Relaxed structures: Fm-3m CoSi2(111) on Fm-3m Au(111)

7 cells of CoSi2(111) on 12 of Au(111), with [2-31] along [1-21]; the film is strained by +1.4% and +1.4% in the plane and −0.8% along its normal. The learned potential PET-MAD placed the film on the substrate, for up to three pairs of terminations. DFT then relaxed up to 6 Å on each side of the interface, with the rest of the substrate held and the rest of the film rigid, and the same atoms of each slab alone.

The interface (60 Au, 28 Co and 56 Si atoms), relaxed in r2SCAN+rVV10:
144
Lattice="0 10.0714 0 -8.722 -5.0357 0 0 0 35.84" pbc="T T F"
Au -8.721 -3.36 6.959
Au -7.267 -0.842 6.959
Au -4.359 -0.842 6.959
Au -8.721 1.676 6.959
Au -5.813 1.676 6.959
Au -2.906 1.676 6.959
Au -7.267 4.194 6.959
Au -4.359 4.194 6.959
Au -1.452 4.194 6.959
Au -5.813 6.712 6.959
Au -2.906 6.712 6.959
Au -1.452 9.229 6.959
Au -7.268 -2.522 9.387
Au -5.814 -0.004 9.387
Au -2.907 -0.004 9.387
Au -7.268 2.514 9.387
Au -4.361 2.514 9.387
Au -1.453 2.514 9.387
Au -5.814 5.032 9.387
Au -2.907 5.032 9.387
Au 0 5.032 9.387
Au -4.361 7.549 9.387
Au -1.453 7.55 9.387
Au 0 10.067 9.387
Au -7.268 -4.196 11.758
Au -5.815 -1.679 11.758
Au -2.907 -1.679 11.758
Au -7.268 0.839 11.758
Au -4.361 0.839 11.758
Au -1.454 0.839 11.758
Au -5.815 3.357 11.758
Au -2.907 3.357 11.758
Au 0 3.357 11.758
Au -4.361 5.875 11.758
Au -1.454 5.875 11.758
Au 0 8.393 11.758
Au -8.693 -3.395 14.07
Au -7.23 -0.828 14.067
Au -4.322 -0.838 14.107
Au -8.709 1.694 14.134
Au -2.917 1.662 14.136
Au -1.473 4.194 14.077
Au -5.769 6.689 14.135
Au -2.905 6.722 14.108
Au -1.44 9.211 14.107
Au -5.803 1.69 14.168
Au -7.236 4.175 14.172
Au -4.369 4.174 14.177
Au -7.267 -2.496 16.397
Au -8.703 -0.077 16.396
Au -1.365 2.496 16.397
Au -5.668 0.038 16.496
Au -2.964 5.097 16.489
Au -0.011 9.934 16.496
Au -4.404 -2.422 16.583
Au -2.761 -0.003 16.588
Au -7.253 2.397 16.622
Au -4.24 2.577 16.633
Au -5.892 5.077 16.627
Au -1.491 7.416 16.568
Si -2.861 8.37 18.547
Si -5.361 1.234 18.6
Si -7.79 4.037 18.588
Si -4.151 4.736 18.594
Si -6.572 -2.452 18.667
Si -1.655 1.89 18.675
Si -0.352 5.529 18.671
Co -8.674 -1.699 19.113
Co -4.936 -0.987 19.113
Co -1.205 -0.257 19.117
Co -2.437 6.222 19.114
Co -7.418 1.907 19.262
Co -3.702 2.626 19.265
Co -6.181 5.484 19.264
Si -8.268 -3.864 19.941
Si -7.003 -0.263 19.942
Si -3.291 0.444 19.944
Si -2.031 4.071 19.944
Si -4.499 6.928 19.945
Si -0.788 7.677 19.944
Si -5.77 3.342 20.011
Si -8.671 -1.697 21.447
Si -4.931 -0.985 21.45
Si -2.436 6.221 21.45
Si -1.202 -0.258 21.452
Si -7.421 1.898 21.525
Si -3.685 2.621 21.526
Si -6.181 5.495 21.526
Co -8.278 -3.853 22.204
Co -7.008 -0.278 22.206
Co -3.277 0.446 22.208
Co -2.018 4.069 22.209
Co -4.511 6.939 22.209
Co -0.793 7.657 22.207
Co -5.766 3.336 22.251
Si -6.603 -2.43 22.949
Si -1.625 1.899 22.95
Si -0.362 5.495 22.949
Si -5.354 1.161 22.955
Si -7.861 4.059 22.954
Si -4.096 4.78 22.956
Si -2.863 8.369 22.951
Si -8.271 -3.876 24.514
Si -7.025 -0.279 24.514
Si -3.287 0.44 24.514
Si -5.779 3.317 24.514
Si -2.041 4.037 24.514
Si -4.533 6.914 24.514
Si -0.795 7.634 24.514
Co -6.607 -2.435 25.251
Co -5.361 1.162 25.251
Co -1.623 1.881 25.251
Co -7.853 4.04 25.251
Co -4.115 4.759 25.251
Co -0.377 5.478 25.251
Co -2.869 8.356 25.251
Si -8.687 -1.718 25.997
Si -4.949 -0.999 25.997
Si -1.211 -0.279 25.997
Si -7.441 1.879 25.997
Si -3.703 2.598 25.997
Si -6.195 5.476 25.997
Si -2.457 6.195 25.997
Si -6.606 -2.44 27.551
Si -5.36 1.157 27.551
Si -1.622 1.876 27.551
Si -7.852 4.034 27.551
Si -4.114 4.754 27.551
Si -0.376 5.473 27.551
Si -2.868 8.351 27.551
Co -8.68 -1.721 28.289
Co -4.942 -1.002 28.289
Co -1.204 -0.282 28.289
Co -7.434 1.876 28.289
Co -3.696 2.595 28.289
Co -6.188 5.473 28.289
Co -2.45 6.192 28.289
Si -8.267 -3.877 28.889
Si -7.021 -0.28 28.889
Si -3.283 0.44 28.889
Si -5.775 3.317 28.889
Si -2.037 4.037 28.889
Si -4.529 6.914 28.889
Si -0.791 7.634 28.889

The strained slab of Fm-3m CoSi2(111) alone (28 Co and 56 Si atoms), relaxed in r2SCAN+rVV10:
84
Lattice="0 10.0714 0 -8.722 -5.0357 0 0 0 24" pbc="T T F"
Si -6.593 -2.426 6.851
Si -5.347 1.171 6.851
Si -1.609 1.891 6.851
Si -7.839 4.049 6.851
Si -4.101 4.768 6.851
Si -0.363 5.488 6.851
Si -2.855 8.365 6.851
Co -8.668 -1.705 7.474
Co -4.93 -0.985 7.474
Co -1.192 -0.266 7.474
Co -7.422 1.892 7.474
Co -3.684 2.612 7.474
Co -6.176 5.489 7.474
Co -2.438 6.209 7.474
Si -8.255 -3.866 8.193
Si -7.009 -0.269 8.193
Si -3.271 0.451 8.193
Si -5.763 3.328 8.193
Si -2.025 4.048 8.193
Si -4.517 6.925 8.193
Si -0.779 7.645 8.193
Si -8.654 -1.708 9.746
Si -4.916 -0.989 9.746
Si -1.178 -0.269 9.746
Si -7.408 1.889 9.746
Si -3.67 2.608 9.746
Si -6.162 5.486 9.746
Si -2.424 6.205 9.746
Co -8.243 -3.872 10.492
Co -6.997 -0.275 10.492
Co -3.259 0.445 10.492
Co -5.751 3.322 10.492
Co -2.013 4.042 10.492
Co -4.505 6.919 10.492
Co -0.767 7.638 10.492
Si -6.585 -2.436 11.2
Si -5.34 1.161 11.2
Si -1.601 1.88 11.2
Si -7.831 4.038 11.2
Si -4.093 4.758 11.2
Si -0.355 5.477 11.2
Si -2.847 8.355 11.2
Si -8.251 -3.862 12.778
Si -7.005 -0.265 12.778
Si -3.267 0.454 12.778
Si -5.759 3.332 12.778
Si -2.021 4.051 12.778
Si -4.513 6.928 12.778
Si -0.775 7.648 12.778
Co -6.588 -2.421 13.514
Co -5.342 1.176 13.514
Co -1.604 1.896 13.514
Co -7.834 4.054 13.514
Co -4.096 4.773 13.514
Co -0.358 5.492 13.514
Co -2.85 8.37 13.514
Si -8.667 -1.704 14.26
Si -4.929 -0.985 14.26
Si -1.191 -0.265 14.26
Si -7.421 1.893 14.26
Si -3.683 2.612 14.26
Si -6.175 5.49 14.26
Si -2.437 6.209 14.26
Si -6.586 -2.426 15.814
Si -5.34 1.171 15.814
Si -1.602 1.89 15.814
Si -7.832 4.048 15.814
Si -4.094 4.768 15.814
Si -0.356 5.487 15.814
Si -2.848 8.365 15.814
Co -8.66 -1.707 16.552
Co -4.922 -0.988 16.552
Co -1.184 -0.268 16.552
Co -7.414 1.89 16.552
Co -3.676 2.609 16.552
Co -6.168 5.487 16.552
Co -2.43 6.206 16.552
Si -8.248 -3.862 17.152
Si -7.002 -0.266 17.152
Si -3.264 0.454 17.152
Si -5.755 3.331 17.152
Si -2.018 4.051 17.152
Si -4.51 6.928 17.152
Si -0.771 7.648 17.152
